Relaxed structures from a DFT study of CH2CNC adsorbed on Ru(0001) precovered with 9.8 O per nm²

They can include metastable forms and reference structures, such as a clean host or a free molecule. Learned potentials proposed many of the starting structures, and made any amorphous part.

A slab (C3H2NO10Ru64), relaxed in rev-vdW-DF2 with the first 32 atoms held:
80
Lattice="10.8425 0 0 -5.4212 9.3898 0 0 0 22.5" pbc="T T F"
Ru 0 1.565 6
Ru 2.711 1.565 6
Ru 5.421 1.565 6
Ru 8.132 1.565 6
Ru -1.355 3.912 6
Ru 1.355 3.912 6
Ru 4.066 3.912 6
Ru 6.777 3.912 6
Ru -2.711 6.26 6
Ru 0 6.26 6
Ru 2.711 6.26 6
Ru 5.421 6.26 6
Ru -4.066 8.607 6
Ru -1.355 8.607 6
Ru 1.355 8.607 6
Ru 4.066 8.607 6
Ru 1.355 0.783 8.138
Ru 4.066 0.783 8.138
Ru 6.777 0.783 8.138
Ru 9.487 0.783 8.138
Ru 0 3.13 8.138
Ru 2.711 3.13 8.138
Ru 5.421 3.13 8.138
Ru 8.132 3.13 8.138
Ru -1.355 5.477 8.138
Ru 1.355 5.477 8.138
Ru 4.066 5.477 8.138
Ru 6.777 5.477 8.138
Ru -2.711 7.825 8.138
Ru 0 7.825 8.138
Ru 2.711 7.825 8.138
Ru 5.421 7.825 8.138
Ru -1.361 3.91 10.248
Ru 2.692 6.268 10.232
Ru -1.356 8.629 10.228
Ru 4.038 8.619 10.214
Ru -0.024 1.559 10.275
Ru 2.746 1.551 10.254
Ru 5.397 1.555 10.25
Ru 8.149 1.561 10.253
Ru 1.356 3.932 10.281
Ru 4.077 3.918 10.32
Ru 6.763 3.871 10.28
Ru -2.693 6.275 10.274
Ru 0.013 6.253 10.253
Ru 5.403 6.263 10.257
Ru -4.055 8.611 10.292
Ru 1.349 8.599 10.316
Ru 6.784 5.453 12.319
Ru 1.357 0.789 12.406
Ru 6.788 0.763 12.392
Ru 2.721 3.136 12.412
Ru 8.137 3.16 12.409
Ru -1.376 5.444 12.402
Ru -0.024 7.819 12.408
Ru 2.714 7.82 12.421
Ru 5.452 7.83 12.406
Ru 4.048 0.747 12.459
Ru 9.488 0.746 12.472
Ru -0.019 3.139 12.521
Ru 5.418 3.172 12.542
Ru 1.392 5.49 12.468
Ru 4.147 5.46 12.485
Ru -2.777 7.781 12.488
O 5.46 1.488 13.639
O 8.081 1.575 13.648
O -0.029 6.289 13.642
O 0.025 1.501 13.68
O 2.709 1.573 13.657
O 1.427 3.925 13.679
O -1.465 3.972 13.723
O 2.761 6.279 13.669
C 6.676 6.995 13.736
O -1.379 8.549 13.676
O 4.069 8.547 13.675
C 5.386 5.116 14.128
N 6.484 5.905 14.479
C 5.233 3.821 14.676
H 4.225 3.466 14.906
H 6.032 3.425 15.315

A slab (C3H2NO10Ru64), relaxed in rev-vdW-DF2 with the first 32 atoms held:
80
Lattice="10.8425 0 0 -5.4212 9.3898 0 0 0 22.5" pbc="T T F"
Ru 0 1.565 6
Ru 2.711 1.565 6
Ru 5.421 1.565 6
Ru 8.132 1.565 6
Ru -1.355 3.912 6
Ru 1.355 3.912 6
Ru 4.066 3.912 6
Ru 6.777 3.912 6
Ru -2.711 6.26 6
Ru 0 6.26 6
Ru 2.711 6.26 6
Ru 5.421 6.26 6
Ru -4.066 8.607 6
Ru -1.355 8.607 6
Ru 1.355 8.607 6
Ru 4.066 8.607 6
Ru 1.355 0.783 8.138
Ru 4.066 0.783 8.138
Ru 6.777 0.783 8.138
Ru 9.487 0.783 8.138
Ru 0 3.13 8.138
Ru 2.711 3.13 8.138
Ru 5.421 3.13 8.138
Ru 8.132 3.13 8.138
Ru -1.355 5.477 8.138
Ru 1.355 5.477 8.138
Ru 4.066 5.477 8.138
Ru 6.777 5.477 8.138
Ru -2.711 7.825 8.138
Ru 0 7.825 8.138
Ru 2.711 7.825 8.138
Ru 5.421 7.825 8.138
Ru 0.013 1.565 10.249
Ru -2.698 6.233 10.248
Ru 2.713 6.268 10.232
Ru 5.407 6.263 10.249
Ru 2.694 1.567 10.271
Ru 5.436 1.568 10.277
Ru 8.113 1.571 10.275
Ru -1.362 3.909 10.253
Ru 1.351 3.916 10.33
Ru 4.065 3.917 10.253
Ru 6.767 3.911 10.263
Ru 0.001 6.284 10.252
Ru -4.086 8.64 10.254
Ru -1.338 8.627 10.273
Ru 1.343 8.621 10.271
Ru 4.064 8.617 10.288
Ru 6.77 5.497 12.327
Ru -2.775 7.738 12.292
Ru 9.49 0.761 12.421
Ru 0.034 3.122 12.425
Ru 2.669 3.153 12.421
Ru -1.342 5.475 12.393
Ru 1.35 5.465 12.437
Ru 4.057 5.52 12.393
Ru 2.748 7.835 12.423
Ru 5.424 7.798 12.361
Ru 4.042 0.809 12.504
Ru 6.78 0.767 12.489
Ru 5.424 3.172 12.483
Ru 8.112 3.157 12.492
Ru 1.353 0.73 12.566
Ru -0.053 7.816 12.589
O -1.323 3.945 13.645
O 4.024 3.991 13.643
O 8.166 1.526 13.677
O -0.038 1.557 13.7
O 5.432 1.589 13.704
O 2.671 1.664 13.724
O 6.772 4.105 13.696
O -0.024 6.167 13.713
O 2.76 6.286 13.664
C -1.566 8.58 13.683
O 1.433 8.585 13.702
C -3.869 8.613 14.043
N -2.602 8.171 14.434
C 5.761 8.027 14.527
H 4.971 8.708 14.857
H 5.862 7.118 15.133

A slab (C3H2NO10Ru64), relaxed in rev-vdW-DF2 with the first 32 atoms held:
80
Lattice="10.8425 0 0 -5.4212 9.3898 0 0 0 22.5" pbc="T T F"
Ru 0 1.565 6
Ru 2.711 1.565 6
Ru 5.421 1.565 6
Ru 8.132 1.565 6
Ru -1.355 3.912 6
Ru 1.355 3.912 6
Ru 4.066 3.912 6
Ru 6.777 3.912 6
Ru -2.711 6.26 6
Ru 0 6.26 6
Ru 2.711 6.26 6
Ru 5.421 6.26 6
Ru -4.066 8.607 6
Ru -1.355 8.607 6
Ru 1.355 8.607 6
Ru 4.066 8.607 6
Ru 1.355 0.783 8.138
Ru 4.066 0.783 8.138
Ru 6.777 0.783 8.138
Ru 9.487 0.783 8.138
Ru 0 3.13 8.138
Ru 2.711 3.13 8.138
Ru 5.421 3.13 8.138
Ru 8.132 3.13 8.138
Ru -1.355 5.477 8.138
Ru 1.355 5.477 8.138
Ru 4.066 5.477 8.138
Ru 6.777 5.477 8.138
Ru -2.711 7.825 8.138
Ru 0 7.825 8.138
Ru 2.711 7.825 8.138
Ru 5.421 7.825 8.138
Ru 2.734 1.54 10.245
Ru -1.371 3.927 10.237
Ru -0.016 6.277 10.243
Ru 5.413 6.266 10.227
Ru -1.34 8.617 10.247
Ru 4.046 8.607 10.22
Ru -0.012 1.546 10.257
Ru 5.401 1.555 10.268
Ru 8.137 1.567 10.279
Ru 1.355 3.918 10.281
Ru 4.081 3.91 10.295
Ru 6.759 3.878 10.28
Ru -2.695 6.265 10.269
Ru 2.709 6.265 10.275
Ru -4.062 8.62 10.296
Ru 1.345 8.598 10.274
Ru 6.765 5.46 12.312
Ru 1.36 0.822 12.405
Ru -0.014 3.118 12.415
Ru 2.694 3.219 12.421
Ru 8.118 3.153 12.417
Ru -1.349 5.439 12.396
Ru 1.459 5.425 12.412
Ru 2.757 7.805 12.409
Ru 5.43 7.808 12.391
Ru 9.526 0.746 12.499
Ru 4.035 0.753 12.476
Ru 6.785 0.773 12.457
Ru 4.052 5.42 12.543
Ru -2.771 7.782 12.478
Ru -0.009 7.784 12.476
Ru 5.445 3.157 12.564
O 2.689 1.64 13.64
O 0.044 6.164 13.624
O 5.422 1.519 13.67
O 0.062 1.572 13.688
O 8.116 1.612 13.659
O -1.389 3.933 13.664
C 6.694 7.006 13.719
O -1.425 8.536 13.701
O 1.402 8.532 13.657
O 4.107 8.498 13.703
O 2.669 4.68 13.821
C 5.393 5.144 14.138
N 6.498 5.924 14.471
C 5.278 3.837 14.681
H 4.286 3.466 14.944
H 6.104 3.47 15.301

A slab (C3H2NO10Ru64), relaxed in rev-vdW-DF2 with the first 32 atoms held:
80
Lattice="10.8425 0 0 -5.4212 9.3898 0 0 0 22.5" pbc="T T F"
Ru 0 1.565 6
Ru 2.711 1.565 6
Ru 5.421 1.565 6
Ru 8.132 1.565 6
Ru -1.355 3.912 6
Ru 1.355 3.912 6
Ru 4.066 3.912 6
Ru 6.777 3.912 6
Ru -2.711 6.26 6
Ru 0 6.26 6
Ru 2.711 6.26 6
Ru 5.421 6.26 6
Ru -4.066 8.607 6
Ru -1.355 8.607 6
Ru 1.355 8.607 6
Ru 4.066 8.607 6
Ru 1.355 0.783 8.138
Ru 4.066 0.783 8.138
Ru 6.777 0.783 8.138
Ru 9.487 0.783 8.138
Ru 0 3.13 8.138
Ru 2.711 3.13 8.138
Ru 5.421 3.13 8.138
Ru 8.132 3.13 8.138
Ru -1.355 5.477 8.138
Ru 1.355 5.477 8.138
Ru 4.066 5.477 8.138
Ru 6.777 5.477 8.138
Ru -2.711 7.825 8.138
Ru 0 7.825 8.138
Ru 2.711 7.825 8.138
Ru 5.421 7.825 8.138
Ru 2.721 1.543 10.239
Ru -1.359 3.892 10.248
Ru 2.7 6.29 10.233
Ru 4.03 8.614 10.228
Ru -0.01 1.569 10.282
Ru 5.422 1.552 10.257
Ru 8.128 1.561 10.275
Ru 1.344 3.918 10.26
Ru 4.079 3.914 10.326
Ru 6.772 3.871 10.281
Ru -2.691 6.276 10.26
Ru 0.002 6.252 10.284
Ru 5.402 6.267 10.251
Ru -4.054 8.615 10.265
Ru -1.367 8.612 10.258
Ru 1.373 8.617 10.257
Ru 6.758 5.448 12.308
Ru 1.4 0.763 12.415
Ru 4.013 0.77 12.396
Ru 2.706 3.127 12.418
Ru 8.122 3.14 12.41
Ru -1.34 5.541 12.427
Ru 1.4 5.465 12.401
Ru -0.107 7.765 12.407
Ru 5.459 7.836 12.383
Ru 6.77 0.766 12.453
Ru 9.504 0.767 12.477
Ru -0.009 3.175 12.497
Ru 5.418 3.186 12.539
Ru 4.155 5.458 12.472
Ru 2.706 7.8 12.473
Ru -2.69 7.77 12.563
O 5.371 1.5 13.623
O 1.243 8.535 13.638
O 0.054 1.526 13.653
O 2.729 1.545 13.683
O 8.099 1.611 13.679
O -1.437 4.009 13.669
O 1.397 3.961 13.681
O 2.736 6.209 13.658
C 6.65 7.008 13.717
O 4.118 8.555 13.672
O -1.317 7.01 13.827
C 5.384 5.122 14.126
N 6.474 5.922 14.467
C 5.233 3.828 14.677
H 4.226 3.473 14.908
H 6.034 3.43 15.312

A slab (C3H2NO10Ru64), relaxed in rev-vdW-DF2 with the first 32 atoms held:
80
Lattice="10.8425 0 0 -5.4212 9.3898 0 0 0 22.5" pbc="T T F"
Ru 0 1.565 6
Ru 2.711 1.565 6
Ru 5.421 1.565 6
Ru 8.132 1.565 6
Ru -1.355 3.912 6
Ru 1.355 3.912 6
Ru 4.066 3.912 6
Ru 6.777 3.912 6
Ru -2.711 6.26 6
Ru 0 6.26 6
Ru 2.711 6.26 6
Ru 5.421 6.26 6
Ru -4.066 8.607 6
Ru -1.355 8.607 6
Ru 1.355 8.607 6
Ru 4.066 8.607 6
Ru 1.355 0.783 8.138
Ru 4.066 0.783 8.138
Ru 6.777 0.783 8.138
Ru 9.487 0.783 8.138
Ru 0 3.13 8.138
Ru 2.711 3.13 8.138
Ru 5.421 3.13 8.138
Ru 8.132 3.13 8.138
Ru -1.355 5.477 8.138
Ru 1.355 5.477 8.138
Ru 4.066 5.477 8.138
Ru 6.777 5.477 8.138
Ru -2.711 7.825 8.138
Ru 0 7.825 8.138
Ru 2.711 7.825 8.138
Ru 5.421 7.825 8.138
Ru 5.427 1.547 10.242
Ru 1.353 3.916 10.248
Ru -1.367 8.578 10.228
Ru -0.005 1.543 10.258
Ru 8.14 1.546 10.28
Ru 2.695 1.571 10.272
Ru -1.346 3.917 10.269
Ru 4.038 3.932 10.256
Ru 6.788 3.935 10.263
Ru 5.43 6.25 10.256
Ru -2.727 6.265 10.26
Ru -0.001 6.263 10.293
Ru 2.718 6.274 10.255
Ru -4.05 8.601 10.282
Ru 1.375 8.609 10.284
Ru 4.045 8.623 10.311
Ru 8.11 3.14 12.34
Ru 5.399 3.184 12.285
Ru 1.391 0.823 12.413
Ru 4.032 0.774 12.363
Ru 2.795 3.095 12.392
Ru 0.043 3.225 12.413
Ru -1.264 5.403 12.427
Ru 1.296 5.406 12.416
Ru 4.079 5.442 12.386
Ru 6.801 5.41 12.414
Ru 0.016 7.848 12.43
Ru 9.479 0.821 12.523
Ru -2.696 7.816 12.477
Ru 2.687 7.819 12.503
Ru 5.419 7.832 12.499
Ru 6.756 0.846 12.611
O 0.087 1.681 13.647
O -2.642 6.135 13.645
O 2.674 6.134 13.632
C 5.246 1.683 13.69
O 8.156 1.771 13.738
O 5.444 6.12 13.666
O 1.323 8.548 13.739
O -1.34 8.617 13.667
O 4.057 8.606 13.715
O -4.028 8.669 13.676
O 0.024 4.679 13.822
N 4.87 2.676 14.443
C 3.48 3.044 14.377
H 1.754 3.694 15.428
C 2.803 3.402 15.477
H 3.297 3.403 16.453
